Relaxed crystal structures

Ca2Bi (I4/mmm), relaxed in r2SCAN+rVV10:
{"group": "I4/mmm", "cell": {"a": 4.811, "c": 16.891}, "sites": [["Ca", "4c", 0, 0.5, 0], ["Ca", "4e", 0, 0, 0.1741], ["Bi", "4e", 0, 0, 0.3635]]}

Ca9Sn3O2 (P-3m1), relaxed in r2SCAN+rVV10:
{"group": "P-3m1", "cell": {"a": 6.875, "c": 8.423}, "sites": [["Ca", "3e", 0.5, 0, 0], ["Ca", "6i", 0.1706, 0.8294, 0.3276], ["Sn", "1a", 0, 0, 0], ["Sn", "2d", "1/3", "2/3", 0.667], ["O", "2d", "1/3", "2/3", 0.1637]]}

Ca5Ge2Bi (I4/mcm), relaxed in r2SCAN+rVV10:
{"group": "I4/mcm", "cell": {"a": 7.83, "c": 14.781}, "sites": [["Ca", "4c", 0, 0, 0], ["Ca", "16l", 0.1675, 0.6675, 0.1388], ["Ge", "8h", 0.3794, 0.8794, 0], ["Bi", "4a", 0, 0, 0.25]]}

Ca5PbGe2 (I4/mcm), relaxed in r2SCAN+rVV10:
{"group": "I4/mcm", "cell": {"a": 7.785, "c": 15.138}, "sites": [["Ca", "4c", 0, 0, 0], ["Ca", "16l", 0.1769, 0.6769, 0.135], ["Ge", "8h", 0.3823, 0.8823, 0], ["Pb", "4a", 0, 0, 0.25]]}
